Relaxed structures from a DFT study of these cases:
- a 2-atom Cu cluster on Al(111)
- a single Cu adatom on Al(111)
- a 3-atom Cu cluster on Al(111)
- a 4-atom Cu cluster on Al(111)
- a 5-atom Cu cluster on Al(111)
- a 6-atom Cu cluster on Al(111)

They can include metastable forms and reference structures, such as a clean host or a free molecule. Learned potentials proposed many of the starting structures, and made any amorphous part.

A slab (Al64Cu6), relaxed in PBEsol with the first 32 atoms held:
70
Lattice="11.3542 0 0 5.6771 9.833 0 0 0 25.558" pbc="T T F"
Al 1.419 0.819 2.012
Al 4.258 0.819 2.012
Al 7.096 0.819 2.012
Al 9.935 0.819 2.012
Al 2.838 3.277 2.012
Al 5.677 3.277 2.012
Al 8.516 3.277 2.012
Al 11.354 3.277 2.012
Al 4.258 5.735 2.012
Al 7.096 5.735 2.012
Al 9.935 5.735 2.012
Al 12.773 5.735 2.012
Al 5.677 8.194 2.012
Al 8.516 8.194 2.012
Al 11.354 8.194 2.012
Al 14.193 8.194 2.012
Al 2.838 1.639 4.33
Al 5.677 1.639 4.33
Al 8.516 1.639 4.33
Al 11.354 1.639 4.33
Al 4.258 4.097 4.33
Al 7.096 4.097 4.33
Al 9.935 4.097 4.33
Al 12.773 4.097 4.33
Al 5.677 6.556 4.33
Al 8.516 6.556 4.33
Al 11.354 6.556 4.33
Al 14.193 6.556 4.33
Al 7.096 9.014 4.33
Al 9.935 9.014 4.33
Al 12.773 9.014 4.33
Al 15.613 9.014 4.33
Al 1.429 2.464 6.59
Al 4.257 2.452 6.58
Al 7.086 2.464 6.59
Al 9.935 2.514 6.61
Al 5.682 4.919 6.58
Al 14.187 4.919 6.58
Al 4.257 7.363 6.59
Al 5.725 9.805 6.61
Al 14.144 9.805 6.609
Al 8.534 4.94 6.654
Al 11.335 4.94 6.654
Al 7.125 7.379 6.654
Al 12.743 7.379 6.654
Al 8.526 9.805 6.654
Al 11.343 9.805 6.654
Al 9.934 7.375 6.756
Al 9.934 0.819 8.699
Al 4.257 0.833 8.948
Al 1.519 0.916 8.928
Al 6.995 0.915 8.928
Al 2.886 3.305 8.887
Al 5.628 3.305 8.887
Al 8.381 3.316 8.928
Al 11.487 3.316 8.928
Al 4.257 5.679 8.887
Al 7.083 5.728 8.948
Al 12.785 5.728 8.948
Al 5.642 8.059 8.928
Al 14.225 8.059 8.927
Al 9.934 5.733 9.185
Al 8.513 8.195 9.185
Al 11.355 8.194 9.183
Cu 8.685 1.539 10.687
Cu 11.181 1.539 10.686
Cu 9.934 3.676 10.697
Cu 6.731 9.223 10.697
Cu 13.136 9.222 10.697
Cu 15.611 9.211 10.687

A slab (Al64Cu6), relaxed in RPBE with the first 32 atoms held:
70
Lattice="11.4993 0 0 5.7497 9.9587 0 0 0 25.8846" pbc="T T F"
Al 1.437 0.83 2.038
Al 4.313 0.83 2.038
Al 7.187 0.83 2.038
Al 10.062 0.83 2.038
Al 2.875 3.319 2.038
Al 5.75 3.319 2.038
Al 8.624 3.319 2.038
Al 11.499 3.319 2.038
Al 4.313 5.809 2.038
Al 7.187 5.809 2.038
Al 10.062 5.809 2.038
Al 12.936 5.809 2.038
Al 5.75 8.298 2.038
Al 8.625 8.298 2.038
Al 11.499 8.298 2.038
Al 14.374 8.298 2.038
Al 2.875 1.66 4.385
Al 5.75 1.66 4.385
Al 8.625 1.66 4.385
Al 11.499 1.66 4.385
Al 4.313 4.15 4.385
Al 7.187 4.15 4.385
Al 10.062 4.15 4.385
Al 12.936 4.15 4.385
Al 5.75 6.639 4.385
Al 8.625 6.639 4.385
Al 11.499 6.639 4.385
Al 14.374 6.639 4.385
Al 7.187 9.129 4.385
Al 10.062 9.129 4.385
Al 12.936 9.129 4.385
Al 15.812 9.129 4.385
Al 11.484 0.001 6.7
Al 1.46 2.508 6.705
Al 4.316 2.525 6.712
Al 7.187 2.495 6.736
Al 10.066 2.493 6.718
Al 5.76 4.98 6.7
Al 8.618 4.965 6.7
Al 11.527 4.989 6.706
Al 10.027 7.447 6.671
Al 4.318 7.477 6.7
Al 7.18 7.465 6.699
Al 12.968 7.455 6.713
Al 8.587 9.939 6.67
Al 11.485 9.95 6.667
Al 14.379 9.957 6.735
Al 14.371 4.978 6.771
Al 4.2 0.793 8.898
Al 11.41 8.221 8.902
Al 1.427 0.846 9.031
Al 7.096 0.776 9.017
Al 7.211 5.84 9.05
Al 10.071 5.792 9.031
Al 5.788 8.304 9.05
Al 10.163 0.896 9.093
Al 5.81 3.425 9.106
Al 8.731 3.375 9.093
Al 11.599 3.377 9.052
Al 4.361 5.837 9.052
Al 8.56 8.262 9.123
Al 14.495 8.297 9.102
Al 2.949 3.332 9.251
Al 12.984 5.866 9.252
Cu 10.161 9.193 10.819
Cu 8.643 0.134 10.882
Cu 4.742 2.058 10.896
Cu 7.316 2.432 10.884
Cu 12.783 8.048 10.895
Cu 6.348 0.339 11.703

A slab (Al64Cu6), relaxed in PBEsol with the first 32 atoms held:
70
Lattice="11.3542 0 0 5.6771 9.833 0 0 0 25.558" pbc="T T F"
Al 1.419 0.819 2.012
Al 4.258 0.819 2.012
Al 7.096 0.819 2.012
Al 9.935 0.819 2.012
Al 2.838 3.277 2.012
Al 5.677 3.277 2.012
Al 8.516 3.277 2.012
Al 11.354 3.277 2.012
Al 4.258 5.735 2.012
Al 7.096 5.735 2.012
Al 9.935 5.735 2.012
Al 12.773 5.735 2.012
Al 5.677 8.194 2.012
Al 8.516 8.194 2.012
Al 11.354 8.194 2.012
Al 14.193 8.194 2.012
Al 2.838 1.639 4.33
Al 5.677 1.639 4.33
Al 8.516 1.639 4.33
Al 11.354 1.639 4.33
Al 4.258 4.097 4.33
Al 7.096 4.097 4.33
Al 9.935 4.097 4.33
Al 12.773 4.097 4.33
Al 5.677 6.556 4.33
Al 8.516 6.556 4.33
Al 11.354 6.556 4.33
Al 14.193 6.556 4.33
Al 7.096 9.014 4.33
Al 9.935 9.014 4.33
Al 12.773 9.014 4.33
Al 15.613 9.014 4.33
Al 11.333 0.003 6.627
Al 1.441 2.477 6.626
Al 4.264 2.501 6.621
Al 9.936 2.459 6.644
Al 5.691 4.921 6.625
Al 8.507 4.898 6.627
Al 11.381 4.927 6.626
Al 9.883 7.343 6.579
Al 4.269 7.385 6.625
Al 7.093 7.373 6.638
Al 12.815 7.359 6.62
Al 8.463 9.804 6.579
Al 11.335 9.822 6.578
Al 8.509 0.003 6.674
Al 7.095 2.451 6.674
Al 14.191 4.916 6.707
Al 4.1 0.787 8.74
Al 11.248 8.072 8.739
Al 1.404 0.853 8.928
Al 9.955 5.706 8.929
Al 6.907 0.709 8.959
Al 10.049 0.911 8.993
Al 8.65 3.332 8.992
Al 5.784 3.408 8.999
Al 11.495 3.36 8.954
Al 4.332 5.779 8.951
Al 7.15 5.785 8.959
Al 5.746 8.217 8.959
Al 14.359 8.222 8.997
Al 8.48 8.174 9.09
Al 2.962 3.299 9.159
Al 12.855 5.831 9.16
Cu 10.185 9.156 10.62
Cu 8.533 0.181 10.709
Cu 4.788 1.97 10.673
Cu 7.263 2.381 10.71
Cu 12.617 8.075 10.672
Cu 6.341 0.382 11.608
